Relaxed structures from a DFT study of an O vacancy near the interface of monoclinic HfO2(001) on amorphous SiO2

They can include metastable forms and reference structures, such as a clean host or a free molecule. Learned potentials proposed many of the starting structures, and made any amorphous part.

A reaction's end (H2Hf50O178Si39), relaxed in HSE06:
269
Lattice="11.4649 0 0 0.1224 11.5557 0 0 0 26.6217" pbc="T T T"
O 10.505 1.818 0.119
O 0.512 4.076 0.07
O 2.879 8.642 0.089
O 7.94 8.803 0.083
O 3.455 11.325 0.085
O 1.181 6.736 0.227
O 6.19 4.151 0.319
O 2.789 2.3 0.512
O 9.627 5.319 0.494
O 0.594 9.311 0.51
O 7.466 0.251 0.625
Hf 5.702 11.396 0.662
O 5.452 7.02 0.759
Hf 3.545 6.787 0.964
Hf 10.002 9.016 0.968
Hf 0.793 2.239 1.229
Hf 7.783 4.49 1.263
Hf 9.132 0.789 1.414
Hf 4.745 3.197 1.392
Hf 2.413 10.104 1.547
Hf 0.129 5.59 1.588
Hf 6.825 7.992 1.669
O 1.204 0.321 1.779
O 8.33 2.688 1.826
O 3.634 4.907 1.769
O 5.862 9.734 1.882
O 10.634 7.358 2.005
O 5.483 1.458 2.369
O 10.138 10.695 2.403
O 7.752 6.177 2.467
O 0.916 3.785 2.551
O 3.292 8.367 2.566
O 10.835 1.753 2.747
O 8.621 8.679 2.712
O 6.317 4.026 2.835
O 1.686 6.276 2.823
O 3.865 10.972 2.778
O 3.551 2.861 3.222
O 10.32 5.121 3.219
O 8.155 0.567 3.288
O 1.257 9.747 3.266
O 5.894 7.592 3.488
Hf 0.232 0.011 3.656
Hf 7.161 2.301 3.694
Hf 2.636 4.627 3.696
Hf 9.503 6.984 3.708
Hf 4.85 9.364 3.741
Hf 3.985 1.065 4.026
Hf 1.78 7.944 4.129
Hf 8.681 10.311 4.099
Hf 10.871 3.365 4.161
Hf 6.327 5.703 4.177
O 1.951 0.803 4.414
O 8.869 3.052 4.518
O 4.334 5.4 4.487
O 6.668 10.046 4.457
O 11.237 7.572 4.566
O 5.875 1.335 5.038
O 1.319 3.658 5.104
O 8.23 5.952 5.117
O 10.56 10.572 5.051
O 3.655 8.273 5.152
O 11.171 1.489 5.339
O 4.394 10.744 5.338
O 6.622 3.801 5.393
O 2.083 6.099 5.418
O 8.969 8.407 5.365
O 3.613 2.077 5.895
O 1.377 9.001 5.91
O 8.298 11.326 5.92
O 10.514 4.412 5.954
O 5.972 6.623 6.044
Hf 1.612 1.768 6.284
Hf 8.498 4.084 6.349
Hf 10.869 8.649 6.338
Hf 6.299 10.994 6.287
Hf 3.945 6.386 6.375
Hf 9.92 0.446 6.713
Hf 5.33 2.782 6.718
Hf 3.123 9.684 6.734
Hf 0.787 5.092 6.79
Hf 7.717 7.375 6.785
O 2.165 11.48 7.048
O 8.997 2.268 7.141
O 6.743 9.158 7.1
O 4.393 4.569 7.154
O 11.335 6.886 7.235
O 6.228 1.085 7.656
O 1.669 3.386 7.715
O 10.899 10.309 7.651
O 8.588 5.689 7.767
O 4.02 7.996 7.751
O 0.126 1.321 7.946
O 4.808 10.555 7.914
O 7.042 3.657 7.998
O 2.471 5.948 8.046
O 9.375 8.228 8.022
O 8.84 0.11 8.514
O 4.291 2.464 8.535
O 2.023 9.33 8.491
O 11.17 4.738 8.62
O 6.679 7.065 8.669
Hf 7.939 1.906 8.905
Hf 5.691 8.842 8.922
Hf 1.117 11.146 8.876
Hf 3.35 4.245 8.982
Hf 10.249 6.55 9.064
Hf 4.729 0.631 9.277
Hf 0.186 2.928 9.375
Hf 7.108 5.244 9.437
Hf 2.502 7.595 9.447
Hf 9.41 9.863 9.358
O 2.743 0.263 9.684
O 7.427 9.55 9.744
O 9.664 2.466 9.888
O 5.111 4.92 9.89
O 0.542 7.145 9.916
O 6.609 0.89 10.249
O 11.284 10.156 10.214
O 2.044 3.219 10.307
O 8.976 5.405 10.389
O 4.441 7.783 10.358
O 0.5 1.014 10.52
O 7.358 3.334 10.529
O 5.181 10.283 10.473
O 2.856 5.65 10.651
O 9.706 7.955 10.713
O 4.343 1.672 11.063
O 2.12 8.902 11.085
O 9.017 11.026 11.128
O 11.284 3.913 11.261
Hf 2.344 1.27 11.525
O 6.723 6.186 11.515
Hf 9.248 3.692 11.573
Hf 7.113 10.507 11.584
Hf 4.713 5.991 11.651
Hf 0.097 8.33 11.686
Hf 6.138 2.266 11.78
Hf 3.869 9.552 11.836
Hf 10.682 0.035 11.852
Hf 1.584 4.66 12.048
Hf 8.387 7.072 12.447
O 7.621 8.847 12.44
O 3.024 11.189 12.387
O 5.019 3.901 12.544
O 1.441 6.966 12.547
O 11.037 9.911 12.733
O 2.575 2.976 12.847
O 7.197 0.741 12.861
O 9.651 1.646 12.865
O 4.035 7.805 12.923
O 7.638 3.134 13.03
O 5.503 10.552 13.014
O 0.773 0.938 13.079
O 9.396 4.983 13.086
O 10.443 7.151 13.212
O 3.28 5.545 13.307
Si 2.708 7.059 13.547
O 4.734 1.588 13.618
Si 8.233 1.762 13.636
Si 4.016 3.112 13.579
O 0.506 4.87 13.658
Si 10.612 5.654 13.939
Si 5.064 0.035 14.209
O 7.903 6.811 14.374
O 1.324 10.345 14.473
Si 0.898 0.396 14.598
O 2.296 7.842 14.902
H 9.906 10.44 14.987
O 3.911 3.562 15.078
O 4.102 10.805 15.099
H 10.238 1.08 15.24
O 6.165 0.325 15.341
O 8.21 1.735 15.27
O 11.114 0.826 15.515
O 10.454 5.45 15.533
Si 1.504 9.132 15.52
O 2.118 0.881 15.56
Si 7.976 7.236 15.913
O 11.501 8.666 15.949
O 8.883 8.547 16.112
Si 10.129 9.53 16.099
Si 6.881 1.441 16.238
Si 3.098 11.243 16.276
O 5.999 2.798 16.464
Si 4.588 3.637 16.528
O 6.517 7.611 16.462
O 2.325 9.877 16.718
O 4.677 5.22 16.824
O 8.571 6.165 17.005
Si 10.085 5.611 17.095
O 10.222 10.332 17.488
O 3.64 0.368 17.573
O 3.541 3.004 17.571
O 7.185 0.761 17.668
O 11.218 6.596 17.729
O 4.373 7.78 17.714
Si 5.93 8.276 17.796
O 6.332 9.838 17.809
O 2.386 6.055 17.946
Si 3.99 6.207 17.925
O 10.104 4.333 18.125
Si 3.141 1.685 18.395
O 1.559 1.59 18.691
Si 1.005 6.37 18.733
Si 7.015 11.042 18.663
Si 10.049 10.577 19.059
O 6.49 7.663 19.199
O 4.696 5.723 19.302
O 8.448 10.683 19.342
O 10.751 0.349 19.441
O 1.238 7.679 19.622
Si 10.715 4.243 19.651
O 0.603 5.131 19.687
O 3.988 1.736 19.752
O 5.93 11.348 19.814
Si 0.443 1.386 19.858
O 10.711 9.383 19.935
Si 5.969 6.39 20.042
O 11.12 2.761 20.093
O 7.201 5.371 20.243
Si 0.681 8.887 20.503
O 1.82 10.048 20.458
Si 4.834 0.734 20.683
O 9.673 4.795 20.762
O 1.23 0.915 21.209
Si 8.229 4.976 21.432
O 5.854 1.636 21.536
O 5.398 6.777 21.511
O 3.835 11.453 21.535
Si 2.233 11.15 21.583
O 5.18 4.133 22.012
O 7.712 3.564 22.091
O 0.512 8.447 22.057
Si 6.232 2.951 22.368
Si 5.009 5.643 22.59
O 8.235 6.177 22.551
O 1.76 10.533 23.025
O 3.527 5.781 23.148
Si 0.754 9.291 23.412
O 6.016 5.798 23.844
O 6.076 2.444 23.907
Si 7.404 6.593 23.901
O 10.802 9.81 23.963
O 7.115 8.152 24.203
O 10.13 0.688 24.34
O 11.189 2.984 24.437
O 1.741 4.565 24.402
O 8.296 10.379 24.482
O 3.546 1.432 24.594
Si 3.225 5.13 24.602
O 1.332 8.362 24.598
O 10.78 5.526 24.755
Si 9.815 10.749 24.802
Si 4.832 2.413 24.913
O 4.189 3.879 24.98
Si 0.336 4.336 25.079
Si 11.087 1.602 25.216
O 8.211 6.026 25.183
Si 7.281 9.38 25.266
O 1.135 1.086 25.666
O 3.428 6.192 25.737
Si 9.711 6.225 25.739
O 5.963 10.181 25.703
Si 2.768 1.099 25.979
O 10.163 7.728 26.001
Si 1.38 8.209 26.198
O 5.232 1.815 26.381
O 9.969 10.753 26.42
